Relaxed structures: amorphous Fe65Co20Zr10B5

A learned potential made each cell by melting and quenching, and DFT then relaxed it at 0 K.

A cell of the glass, with its volume free (B5Co19Fe63Zr10), relaxed in r2SCAN:
97
Lattice="10.6773 0 0 0 10.6773 0 0 0 10.6773" pbc="T T T"
Zr 7.254 0.954 0.191
Fe 10.165 1.665 0.32
Co 1.916 2.17 0.316
Fe 7.587 7.398 0.432
B 3.804 3.135 0.527
Co 3.764 8.89 0.516
Fe 6.763 5.23 0.64
Zr 1.175 9.114 0.841
Fe 8.535 3.404 0.88
Fe 2.439 4.615 0.902
Fe 9.139 5.667 1.224
Fe 0.745 6.306 1.151
Co 3.131 6.87 1.575
Fe 5.456 7.53 1.719
Fe 0.435 3.788 1.781
Fe 7.404 9.221 1.78
Fe 5.166 10.148 1.804
Co 9.432 10.51 1.862
Fe 2.809 0.36 2.031
Fe 4.926 1.854 1.988
Fe 9.626 7.962 2.021
B 8.739 1.661 2.134
Co 0.69 1.368 2.346
Co 6.952 2.817 2.526
B 7.755 4.739 2.525
Fe 2.769 2.797 2.601
Zr 5.003 4.718 2.554
Fe 6.962 0.554 3.126
Fe 9.25 3.337 3.121
Fe 7.604 6.836 3.13
Fe 3.263 8.999 3.088
Fe 2.063 5.193 3.153
Fe 1.257 7.439 3.172
Fe 10.138 5.579 3.39
Fe 0.482 9.733 3.478
Fe 5.997 8.78 3.821
Fe 3.725 6.869 3.865
Fe 8.508 9.543 3.914
Fe 9.862 1.122 4.02
Fe 4.624 0.151 4.183
Fe 0.972 3.3 4.22
Fe 5.409 2.445 4.351
Fe 7.245 4.374 4.537
Fe 9.976 7.772 4.561
Fe 3.533 3.935 4.7
Zr 2.244 0.972 4.84
Fe 5.848 6.322 4.891
Fe 9.657 3.555 5.346
Fe 0.975 5.62 5.373
Zr 7.706 1.622 5.54
Fe 8.973 5.822 5.534
Zr 1.84 8.339 5.596
Co 4.635 8.351 5.677
Fe 10.011 10.018 5.813
Fe 3.532 5.982 6.043
Co 5.951 10.557 6.147
Fe 0.17 1.717 6.182
Zr 7.623 8.248 6.154
Fe 4.453 1.853 6.491
Fe 5.489 4.12 6.476
B 7.107 5.586 6.46
Co 3.595 10.254 6.734
Fe 2.574 3.761 6.812
Co 10.373 7.309 6.94
Fe 8.059 3.835 7.026
Fe 0.101 4.042 7.268
Fe 5.626 6.75 7.312
Fe 1.18 10.173 7.304
Fe 1.56 6.037 7.766
Fe 3.378 7.778 7.819
Fe 8.711 5.963 7.965
Fe 5.396 9.04 7.999
Co 6.66 2.155 8.053
Fe 7.372 10.365 8.15
Fe 9.572 9.206 8.162
Zr 9.483 1.377 8.328
Zr 2.135 1.605 8.325
Co 3.971 5.431 8.256
Co 5.024 0.644 8.574
Co 4.561 3.13 8.644
Fe 6.441 5.021 8.78
Fe 7.434 7.782 8.849
Fe 1.085 8.294 8.809
Fe 3.127 9.74 9.165
Fe 2.504 4.001 9.336
Fe 8.123 3.511 9.351
Co 0.488 10.602 9.685
Co 5.024 7.246 9.799
Zr 10.635 4.444 9.883
B 8.293 5.687 9.95
Fe 2.485 6.702 9.975
Fe 9.871 7.263 9.965
Co 6.039 9.351 10.295
Co 8.821 9.459 10.363
Co 4.482 5.095 10.544
Fe 4.01 0.918 10.618
Fe 5.823 3.12 10.623

A cell of the glass, with its volume free (B5Co21Fe67Zr10), relaxed in r2SCAN:
103
Lattice="10.8798 0 0 0 10.8798 0 0 0 10.8798" pbc="T T T"
Fe 2.532 0.626 0.088
Fe 5.705 3.159 0.084
Fe 9.006 10.463 0.238
Fe 0.616 7.12 0.391
Fe 9.344 2.073 0.534
Fe 5.771 7.509 0.475
Fe 7.022 1.168 1.134
Fe 1.472 4.729 1.204
Fe 0.275 9.616 1.173
Fe 7.877 3.96 1.403
Fe 0.258 1.055 1.743
Co 9.594 5.983 1.749
Zr 4.396 9.71 1.653
Fe 4.311 1.552 1.812
Zr 3.272 6.721 1.827
Fe 7.185 9.273 1.795
Co 2.012 2.518 1.967
Fe 3.893 3.972 1.994
Fe 5.805 5.404 2.069
Fe 7.59 6.885 2.312
Fe 9.564 8.325 2.299
B 5.574 7.551 2.568
Co 1.794 8.69 2.616
Fe 9.096 10.852 2.557
Co 5.995 2.9 2.744
Zr 10.509 3.844 2.751
Fe 0.568 6.635 2.891
Co 2.209 0.251 2.994
Fe 8.438 2.242 3.092
Fe 6.665 0.39 3.312
Co 2.201 4.842 3.553
Fe 7.616 4.574 3.704
Fe 8.046 9.175 3.977
Fe 4.406 0.239 4.103
Fe 5.497 8.951 4.108
Fe 0.132 1.624 4.213
Fe 4.99 4.593 4.312
Fe 4.029 6.902 4.349
Zr 3.158 2.483 4.39
Zr 0.074 9.64 4.409
Fe 6.458 6.723 4.469
Fe 2.935 9.213 4.724
Zr 9.191 6.819 4.807
Fe 8.779 0.596 4.888
Co 1.662 7.152 4.873
Co 0.41 5.162 5.075
Zr 6.603 2.386 5.339
Fe 9.335 3.563 5.26
Co 6.536 10.511 5.521
B 7.05 8.461 5.632
Co 1.616 0.641 5.781
Co 2.954 5.012 5.786
B 4.523 10.057 5.893
Co 7.271 4.867 6.109
Fe 1.107 3.234 6.163
Fe 8.726 9.426 6.32
Fe 4.469 1.069 6.416
Fe 5.147 8.225 6.395
Fe 5.174 5.884 6.487
Fe 10.189 1.769 6.625
Fe 4.45 3.474 6.845
Fe 3.044 7.292 6.75
Fe 0.5 7.909 6.801
B 2.749 1.969 6.921
Co 9.786 5.361 6.863
Fe 7.278 7.054 7.103
Fe 8.026 0.818 7.224
Co 1.288 5.594 7.349
Fe 10.701 10.426 7.349
Fe 8.267 3.252 7.589
Zr 2.642 9.996 7.764
Fe 9.321 7.808 7.879
Zr 5.966 10.236 7.978
Fe 1.212 1.526 8.29
Fe 6.067 2.306 8.287
Fe 2.373 3.595 8.271
Fe 3.702 5.559 8.357
Fe 10.658 3.792 8.505
Fe 6.134 4.765 8.533
Fe 3.776 1.559 8.72
Fe 8.413 5.534 8.741
Co 1.963 7.546 8.808
Fe 8.778 9.996 8.806
Fe 5.599 7.271 8.879
Co 9.673 1.612 8.981
Co 10.702 6.39 9.001
B 4.459 3.593 9.05
Fe 0.113 8.852 9.385
Co 7.444 1.087 9.701
Fe 7.996 3.434 9.912
Fe 1.732 5.288 9.887
Fe 4.244 9.436 9.869
Fe 0.306 0.248 10.079
Co 3.583 7.261 10.286
Fe 5.08 0.756 10.457
Fe 6.667 9.722 10.456
Fe 4.561 5.222 10.646
Zr 8.579 7.699 10.556
Fe 0.742 2.731 10.652
Fe 3.198 3.041 10.675
Fe 10.019 4.791 10.726
Co 7.011 5.544 10.751
Co 2.104 9.137 10.831

A cell of the glass, with its volume free (B5Co19Fe63Zr10), relaxed in r2SCAN:
97
Lattice="10.6952 0 0 0 10.6952 0 0 0 10.6952" pbc="T T T"
B 6.158 9.093 0.011
Fe 3.211 5.251 0.103
Fe 0.523 1.298 0.241
Zr 6.561 2.535 0.22
Fe 2.637 7.61 0.34
Fe 5.053 0.424 0.65
Fe 7.881 4.902 0.719
Co 1.11 3.769 0.875
Fe 9.222 6.966 0.956
Zr 2.33 10.209 1.013
Fe 4.573 8.811 1.182
Fe 6.665 7.393 1.322
Fe 9.797 10.02 1.514
Fe 7.302 10.458 1.569
Co 5.396 4.311 1.858
Fe 10.114 4.995 1.852
Fe 4.353 6.421 1.9
Co 0.54 7.989 1.882
Zr 9.531 2.35 2.164
Fe 3.116 3.975 2.232
Fe 1.735 5.976 2.195
Fe 1.809 1.945 2.324
Fe 4.272 1.931 2.293
B 0.485 0.396 2.51
Co 8.554 8.336 2.651
Fe 2.831 8.14 3.025
B 4.98 8.325 2.996
Fe 4.572 10.377 3.022
Zr 7.572 5.064 3.249
Zr 6.617 1.727 3.543
Fe 10.073 6.485 3.709
Fe 1.117 3.983 3.783
Fe 6.717 9.249 3.758
Fe 8.707 0.198 3.917
B 9.805 4.431 3.943
Fe 2.349 10.483 3.933
Fe 5.541 6.803 4.026
Fe 3.472 5.368 4.093
Fe 5.258 3.88 4.222
Fe 0.444 1.403 4.295
Zr 0.013 9.262 4.329
Fe 1.568 6.712 4.731
Zr 3.254 2.211 4.824
Co 9.232 2.737 4.819
Fe 7.961 7.373 4.759
Co 4.2 8.752 4.893
Fe 5.526 10.633 5.313
Fe 8.633 5.178 5.703
Fe 0.151 4.927 5.832
Fe 6.303 5.624 5.82
Co 7.051 3.349 5.857
Fe 3.849 6.59 6.05
Fe 2.178 8.748 6.074
Fe 7.67 1.071 6.152
Fe 0.825 2.691 6.245
Fe 2.4 4.59 6.168
Fe 10.092 7.321 6.156
Co 6.048 8.132 6.201
Fe 8.277 9.309 6.173
Fe 9.929 0.662 6.278
Fe 1.589 0.411 6.354
Co 4.63 4.212 6.522
Fe 5.338 1.966 6.731
Fe 3.772 10.583 7.011
Fe 9.293 3.191 7.133
Fe 7.825 6.928 7.228
Fe 1.399 6.616 7.371
Co 0.244 9.434 7.401
Co 2.952 2.477 7.571
Fe 6.183 10.332 7.575
Fe 4.169 8.188 7.709
Fe 7.246 4.475 8.03
Fe 9.717 5.5 7.956
Co 5.583 6.233 8.01
B 9.038 1.504 8.191
Co 7.167 2.025 8.344
Fe 1.092 4.06 8.271
Fe 8.72 10.221 8.319
Fe 3.351 5.44 8.425
Fe 0.35 1.399 8.488
Fe 9.579 7.897 8.607
Co 5.008 3.593 8.723
Co 6.753 8.394 8.778
Fe 2.035 8.566 8.833
Co 2.305 0.232 8.973
Co 4.818 1.226 8.972
Fe 4.374 9.668 9.508
Co 7.848 6.315 9.594
Co 6.812 0.019 9.778
Zr 9.524 3.519 9.878
Fe 4.926 7.321 10.018
Fe 0.066 9.622 9.955
Zr 0.632 6.195 10.137
Fe 8.943 0.818 10.33
Zr 3.046 2.523 10.316
Fe 5.664 5.12 10.363
Fe 8.299 8.898 10.574

A cell of the glass, with its volume free (B5Co21Fe67Zr10), relaxed in r2SCAN:
103
Lattice="10.8639 0 0 0 10.8639 0 0 0 10.8639" pbc="T T T"
Fe 5.392 3.874 0.1
Fe 3.277 7.241 0.17
Zr 0.538 8.025 0.242
Co 0.521 1.794 0.61
Fe 7.485 9.745 0.618
Fe 2.808 9.493 0.857
Fe 4.867 1.847 1.113
Fe 7.59 3.212 1.179
B 8.738 5.101 1.171
Fe 5.846 7.845 1.225
Fe 5.03 10.266 1.185
Fe 6.974 0.939 1.468
Fe 9.328 1.264 1.463
Co 2.762 0.979 1.587
Fe 6.778 5.608 1.603
Co 3.348 3.567 1.7
Fe 4.469 5.744 1.732
Fe 9.498 9.128 1.726
Fe 10.166 3.803 1.891
Zr 1.775 5.584 2.141
Fe 10.038 6.453 2.425
Zr 0.671 10.673 2.491
Fe 3.89 8.027 2.589
Fe 1.398 2.743 2.687
Fe 7.959 7.595 2.725
Fe 1.509 8.121 2.731
Co 5.696 3.602 2.782
Fe 6.2 9.277 3.04
Fe 3.483 10.356 3.251
Co 5.55 0.685 3.414
Co 7.738 2.174 3.441
B 4.005 4.68 3.403
Fe 10.165 2.085 3.726
Fe 5.79 6.529 3.735
Zr 8.432 10.579 3.675
Co 3.923 2.322 3.789
Zr 8.088 4.634 3.8
Fe 10.348 8.622 3.892
Fe 10.826 4.529 4.139
Co 3.383 6.458 4.355
Fe 2.406 4.022 4.486
Co 2.014 1.149 4.613
Fe 1.046 6.607 4.753
Fe 4.758 8.813 4.821
Fe 2.046 9.185 4.833
Co 7.296 8.027 4.948
Fe 9.412 6.781 4.987
Fe 10.837 0.036 5.167
Fe 5.193 4.446 5.183
Fe 6.055 2.016 5.299
Co 4.028 0.289 5.505
Fe 8.874 1.699 5.678
Co 6.41 10.47 5.74
Fe 7.17 5.935 6.118
Fe 8.73 9.616 6.135
Co 9.478 4.655 6.193
Fe 0.048 8.581 6.21
Zr 0.778 2.91 6.312
Fe 4.852 6.748 6.294
Fe 3.814 2.743 6.442
Fe 2.829 5.186 6.539
Fe 7.333 3.579 6.629
Fe 2.214 7.533 6.846
Co 0.153 6.287 7.029
Fe 6.367 8.509 7.047
Fe 4.013 9.115 7.035
Co 1.82 10.127 7.035
Fe 7.458 1.113 7.446
Fe 8.842 7.415 7.383
B 5.764 2.455 7.481
Fe 5.053 0.442 7.693
Zr 10.411 0.276 7.797
Fe 9.303 2.77 7.95
Fe 5.236 4.599 7.863
Fe 2.527 1.368 8.062
Fe 8.644 5.151 8.331
Fe 6.645 6.633 8.398
Fe 2.494 3.861 8.524
Co 0.081 4.462 8.529
Fe 3.852 6.551 8.516
B 3.257 10.352 8.482
Fe 10.848 8.521 8.582
Zr 7.95 9.719 8.76
B 10.219 6.538 8.978
Co 4.54 2.577 9.113
Fe 7.091 3.006 9.099
Fe 2.423 8.604 9.124
Fe 0.552 2.239 9.203
Fe 1.533 6.231 9.186
Zr 5.152 8.893 9.605
Fe 6.198 0.8 9.992
Fe 8.607 1.232 9.973
Fe 1.459 10.765 10.04
Fe 3.854 0.408 10.138
Fe 7.473 4.944 10.29
Fe 9.479 3.406 10.407
Fe 5.455 6.227 10.389
Co 2.688 2.37 10.526
Co 3.372 4.929 10.458
Co 10.019 10.285 10.551
Zr 8.275 7.341 10.681
Fe 1.152 4.06 10.84
Co 10.28 5.593 10.785
